Relaxed surfaces of Pt2As (P63/mmc)

Miller indices refer to the conventional cell with roughly a = 3.6 Å, c = 9.1 Å. A slab's termination, or an adsorbate's site, needn't be the most stable one. Unless it was free, the lattice is the bulk crystal's, which may come from another functional.

A (11-22) slab (14 As and 28 Pt atoms), relaxed in r2SCAN with the first 14 atoms held:
42
Lattice="6.2503 0 0 0 9.7675 0 0 0 25.3005" pbc="T T F"
As 3.125 4.326 10.974
As 0 9.21 10.974
Pt 2.083 0.726 11.484
Pt 1.042 5.609 11.484
Pt 4.167 2.376 12.14
Pt 5.209 7.26 12.14
As 0 3.659 12.65
As 3.125 8.543 12.65
Pt 5.209 0.059 13.161
Pt 4.167 4.943 13.161
Pt 1.042 1.709 13.817
Pt 2.083 6.593 13.817
As 3.125 2.993 14.327
As 0 7.877 14.327
As 6.14 2.331 7.47
As 3.235 7.215 7.47
Pt 0.789 0.157 8.063
Pt 2.208 2.485 8.121
Pt 2.336 5.041 8.063
Pt 0.917 7.369 8.121
Pt 4.571 3.701 8.766
Pt 4.805 8.584 8.766
As 2.961 0.422 9.173
As 0.164 5.306 9.173
Pt 5.263 1.339 9.844
Pt 4.112 6.223 9.844
Pt 1.022 3.053 10.519
Pt 2.103 7.937 10.519
Pt 1.022 4.265 14.782
Pt 2.103 9.149 14.782
Pt 4.112 1.096 15.456
Pt 5.263 5.98 15.456
As 0.164 2.013 16.128
As 2.961 6.896 16.128
Pt 4.571 3.618 16.534
Pt 4.805 8.502 16.534
Pt 2.336 2.278 17.237
Pt 2.208 4.834 17.18
Pt 0.789 7.162 17.237
Pt 0.917 9.718 17.18
As 3.235 0.104 17.83
As 6.14 4.987 17.83

A (10-12) slab (20 As and 40 Pt atoms), relaxed in r2SCAN with the first 24 atoms held:
60
Lattice="7.2172 0 0 0 11.0204 0 0 0 27.0895" pbc="T T F"
As 0 2.062 11.325
As 3.609 2.062 11.325
Pt 1.804 3.79 11.251
Pt 5.413 3.79 11.251
As 1.804 7.572 11.325
As 5.413 7.572 11.325
Pt 0 5.843 11.4
Pt 3.609 5.843 11.4
Pt 0 10.763 12.258
Pt 3.609 10.763 12.258
Pt 0 8.119 12.967
Pt 3.609 8.119 12.967
Pt 0 2.018 13.825
Pt 3.609 2.018 13.825
As 1.804 0.289 13.899
As 5.413 0.289 13.899
As 0 5.799 13.899
As 3.609 5.799 13.899
Pt 1.804 4.071 13.974
Pt 5.413 4.071 13.974
Pt 1.804 8.99 14.832
Pt 5.413 8.99 14.832
Pt 1.804 6.346 15.54
Pt 5.413 6.346 15.54
As 0.003 8.362 7.904
Pt 3.598 0.704 8.009
Pt 0.028 2.428 7.955
Pt 3.62 5.362 8.497
Pt 0.004 10.706 8.631
Pt 7.212 5.846 8.708
As 1.662 4.078 8.794
As 5.565 4.053 8.767
Pt 2.14 7.569 8.83
Pt 5.082 7.58 8.835
As 3.606 9.599 8.9
Pt 1.794 1.454 9.749
Pt 5.423 1.483 9.722
Pt 1.76 9.851 10.48
Pt 5.462 9.864 10.47
Pt 1.811 0.283 16.337
As 5.413 3.771 16.337
Pt 5.403 0.42 16.38
As 3.637 9.588 16.469
As 7.189 9.598 16.473
Pt 0.252 2.467 16.561
Pt 3.351 2.478 16.559
As 1.803 4.485 17.077
Pt 0.088 7.309 17.334
Pt 3.521 7.306 17.33
Pt 4.013 4.724 18.189
Pt 6.806 4.725 18.183
Pt 0.325 9.766 18.89
Pt 3.272 9.776 18.885
As 3.726 2.337 19.038
As 7.09 2.345 19.046
Pt 5.412 0.599 19.106
Pt 1.796 0.959 19.09
Pt 5.411 6.923 19.067
As 1.807 7.766 19.073
As 5.403 9.18 19.966

A (11-21) slab (12 As and 24 Pt atoms), relaxed in r2SCAN:
36
Lattice="6.2503 0 0 3.1251 9.2541 0 0 0 24.4918" pbc="T T F"
As 6.854 4.157 7.414
Pt 1.076 1.799 7.951
Pt 3.006 4.076 8.038
As 6.483 7.982 8.06
Pt 5.134 5.815 8.338
Pt 4.173 8.397 8.49
Pt 5.098 0.548 8.906
As 3.116 1.92 9.132
Pt 5.367 3.3 9.372
Pt 7.474 5.038 9.814
As 3.272 6.492 9.866
Pt 7.256 7.719 10.359
Pt 2.073 0.184 10.815
As 6.239 1.576 10.947
Pt 2.133 2.901 11.213
Pt 4.176 4.608 11.478
As 6.257 5.908 11.744
Pt 4.144 7.3 12.051
Pt 8.357 9.097 12.441
As 3.118 1.235 12.748
Pt 5.2 2.536 13.014
Pt 7.242 4.242 13.279
As 3.136 5.567 13.544
Pt 7.303 6.959 13.677
Pt 5.245 8.678 14.133
As 6.104 0.651 14.626
Pt 1.902 2.106 14.678
Pt 4.009 3.843 15.12
As 6.259 5.223 15.359
Pt 4.278 6.595 15.586
Pt 8.328 8 16.002
Pt 4.241 1.328 16.154
As 6.018 8.415 16.432
Pt 6.369 3.067 16.454
Pt 2.049 5.345 16.541
As 2.521 2.987 17.078

A (0001) slab (8 As and 16 Pt atoms), relaxed in r2SCAN with the first 14 atoms held:
24
Lattice="3.6086 0 0 0 6.2503 0 0 0 32.373" pbc="T T F"
As 0 0 11.648
As 1.804 3.125 11.648
Pt 0 2.083 13.029
Pt 1.804 5.209 13.029
Pt 1.804 1.042 14.805
Pt 0 4.167 14.805
As 0 0 16.186
As 1.804 3.125 16.186
Pt 1.804 1.042 17.568
Pt 0 4.167 17.568
Pt 0 2.083 19.344
Pt 1.804 5.209 19.344
As 0 0 20.725
As 1.804 3.125 20.725
As 0 0.051 7.775
Pt 1.804 1.442 8.437
Pt 0 4.089 8.583
Pt 1.804 5.247 10.235
Pt 0 2.12 10.305
Pt 0 2.122 22.138
Pt 1.804 5.245 22.068
Pt 1.804 0.964 23.79
Pt 0 4.567 23.936
As 1.804 3.177 24.598

A (10-11) slab (30 As and 60 Pt atoms), relaxed in r2SCAN with the first 42 atoms held:
90
Lattice="9.7675 0 0 -1.9998 10.6395 0 0 0 29.0373" pbc="T T F"
Pt 2.059 0.387 11.5
As 4.993 2.774 11.542
Pt 1.392 3.933 11.5
As 4.326 6.321 11.542
Pt 0.726 7.48 11.5
As 3.659 9.867 11.542
As 0.109 0.02 13.02
As -0.558 3.567 13.02
As -1.224 7.113 13.02
Pt 3.042 2.408 13.063
Pt 2.376 5.954 13.063
Pt 1.709 9.501 13.063
Pt 7.926 1.49 13.555
Pt 7.26 5.036 13.555
Pt 6.593 8.583 13.555
Pt 5.609 2.89 13.962
Pt 4.943 6.437 13.962
Pt 4.276 9.983 13.962
As 4.326 0.813 14.497
Pt 0.726 1.972 14.454
As 3.659 4.36 14.497
Pt 0.059 5.519 14.454
As 2.993 7.906 14.497
Pt -0.608 9.065 14.454
Pt 2.376 0.447 16.018
As 8.543 1.606 15.975
Pt 1.709 3.993 16.018
As 7.877 5.152 15.975
Pt 1.043 7.54 16.018
As 7.21 8.699 15.975
Pt 6.593 3.075 16.51
Pt 5.926 6.622 16.51
Pt 5.26 10.168 16.51
Pt 4.943 0.929 16.917
Pt 4.276 4.476 16.917
Pt 3.61 8.022 16.917
Pt 0.059 0.011 17.409
Pt -0.608 3.558 17.409
Pt -1.274 7.104 17.409
As 2.993 2.398 17.452
As 2.326 5.945 17.452
As 1.66 9.491 17.452
As 1.903 0.38 7.081
As -0.196 6.913 7.121
As 5.164 1.42 7.895
Pt 0.019 1.974 7.902
Pt 7.982 9.463 7.946
Pt -0.667 4.614 7.994
Pt 7.286 6.744 8.008
Pt 7.176 2.793 8.141
Pt 3.399 9.673 8.138
Pt 4.327 6.518 8.201
Pt 0.903 8.957 8.182
Pt 7.794 0.287 8.319
Pt 2.793 2.205 8.438
Pt 1.733 6.1 8.483
As 5.622 8.514 8.471
As 5.915 4.773 8.557
Pt 3.677 4.372 9.95
Pt 4.367 0.815 10.15
As 0.971 2.049 10.066
As 0.099 5.476 10.123
Pt 2.983 7.897 10.136
As -0.579 9.077 10.106
Pt 8.563 3.37 10.644
Pt 7.919 6.972 10.66
Pt 7.25 10.611 10.663
Pt 6.92 1.284 10.97
Pt 6.254 4.849 11.015
Pt 5.622 8.402 10.973
Pt -0.267 9.209 18.847
As 5.937 6.587 18.911
As 6.003 10.114 18.948
As 6.279 2.728 18.953
Pt 0.455 5.447 18.954
Pt 1.248 2.704 19.176
Pt 4.913 4.569 19.644
Pt 4.575 8.357 19.715
Pt 5.946 0.413 19.842
Pt 3.814 2.03 19.829
Pt 2.847 6.428 19.813
Pt 8.486 2.99 19.999
Pt 7.729 5.466 20.008
Pt 7.306 8.268 20.041
Pt 2.133 9.087 19.995
Pt 0.03 0.444 20.273
As -0.281 7.194 20.475
As 2.495 0.184 20.643
As 2.67 4.111 20.618
As 7.763 1.215 21.384
